Relaxed structures from a DFT study of a free-standing (110) film of 6 cation layers cut from tetragonal (P42/nmc) HfO2; indexed on a 3.6 × 3.6 × 5.2 Å cell, with 1 × (O replaced by 2 Cl) on each face per 26 Å² cell

They can include metastable forms, forms that only their symmetry keeps from distorting, and reference structures, such as a clean host or a free molecule. Many lattices were held, and may come from another functional. Learned potentials proposed many of the starting structures, and made any amorphous part.

A film (4 Cl, 12 Hf and 22 O atoms), relaxed in r2SCAN+rVV10:
38
Lattice="5.0421 0 0 0 5.1571 0 0 0 30.1" pbc="T T F"
Cl 3.543 1.462 6.998
Cl 1.33 3.625 7.032
O 3.941 4.16 7.964
Hf 4.763 2.679 8.827
Hf 2.46 4.951 8.842
O 1.136 1.312 9.717
O 3.646 1.176 9.881
O 1.09 3.836 10.076
O 3.586 3.785 10.347
Hf 4.914 0.099 11.19
Hf 2.334 2.346 11.171
O 1.689 0.594 12.134
O 4.204 1.838 12.176
O 1.666 3.2 12.882
O 4.228 4.441 12.926
Hf 4.886 2.684 13.88
Hf 2.373 4.929 13.877
O 1.12 1.291 14.835
O 3.626 1.163 14.851
O 3.626 3.742 15.248
O 1.12 3.87 15.265
Hf 4.886 0.106 16.219
Hf 2.373 2.351 16.222
O 1.666 0.621 17.218
O 4.228 1.863 17.173
O 4.204 4.417 17.923
O 1.689 3.173 17.966
Hf 4.914 2.677 18.91
Hf 2.334 4.924 18.929
O 3.586 1.206 19.752
O 1.09 1.257 20.023
O 3.646 3.755 20.219
O 1.136 3.89 20.383
Hf 4.763 0.1 21.273
Hf 2.46 2.372 21.257
O 3.942 1.582 22.135
Cl 1.331 1.046 23.067
Cl 3.544 4.041 23.102

A film (4 Cl, 12 Hf and 22 O atoms), relaxed in r2SCAN+rVV10:
38
Lattice="5.0421 0 0 0 5.1571 0 0 0 32.4" pbc="T T F"
Cl 0.618 1.113 7.02
O 3.249 0.183 8.583
Cl 0.583 3.606 8.557
Hf 4.767 1.168 9.225
Hf 2.469 4.22 9.944
O 3.488 2.489 10.145
O 1.214 0.646 10.726
O 3.801 0.116 11.152
O 1.553 3.364 11.664
Hf 2.722 1.72 12.018
Hf 0.221 4.634 12.479
O 4.086 2.973 12.831
O 1.296 1.061 13.426
O 3.77 0.599 13.714
O 0.949 3.845 14.3
Hf 4.834 2.182 14.662
Hf 2.322 5.096 15.105
O 3.468 3.429 15.47
O 1.24 1.523 16.062
O 3.804 1.056 16.338
O 1.576 4.306 16.93
Hf 2.722 2.64 17.294
Hf 0.21 0.396 17.738
O 4.095 3.891 18.1
O 1.274 1.979 18.686
O 3.748 1.518 18.974
O 0.958 4.763 19.569
Hf 4.823 3.102 19.921
Hf 2.322 0.859 20.382
O 3.491 4.372 20.736
O 1.243 2.463 21.248
O 3.83 1.933 21.674
O 1.556 0.09 22.255
Hf 2.574 3.516 22.456
Hf 0.277 1.411 23.175
O 1.795 2.396 23.817
Cl 4.46 4.13 23.843
Cl 4.426 1.466 25.38

A film (4 Cl, 12 Hf and 22 O atoms), relaxed in r2SCAN+rVV10:
38
Lattice="5.0421 0 0 0 5.1571 0 0 0 31.3" pbc="T T F"
Cl 1.774 4.862 6.999
Cl 4.085 2.626 7.548
Hf 2.748 4.511 9.12
O 4.6 0.024 9.268
Hf 0.118 1.866 9.592
O 2.025 1.058 9.885
O 1.388 3.405 10.377
O 3.811 3.231 10.467
O 4.531 1.209 11.516
Hf 0.136 4.46 11.623
Hf 2.682 2.106 11.908
O 1.805 0.307 12.265
O 3.825 3.733 12.989
O 1.224 3.175 13.091
O 3.284 1.43 13.898
Hf 2.335 4.787 14.152
Hf 4.843 2.535 14.559
O 0.778 0.762 14.803
O 3.753 4.131 15.579
O 1.294 3.616 15.721
O 4.269 1.827 16.497
Hf 0.204 0.055 16.741
Hf 2.713 2.959 17.148
O 1.763 1.159 17.403
O 3.823 4.571 18.21
O 1.223 4.013 18.311
O 3.243 2.281 19.035
Hf 2.366 0.483 19.392
Hf 4.911 3.286 19.677
O 0.517 1.381 19.785
O 1.236 4.514 20.833
O 3.659 4.341 20.923
O 3.022 1.531 21.415
Hf 4.93 0.723 21.708
O 0.448 2.565 22.034
Hf 2.299 3.235 22.18
Cl 0.964 5.121 23.752
Cl 3.275 2.885 24.301
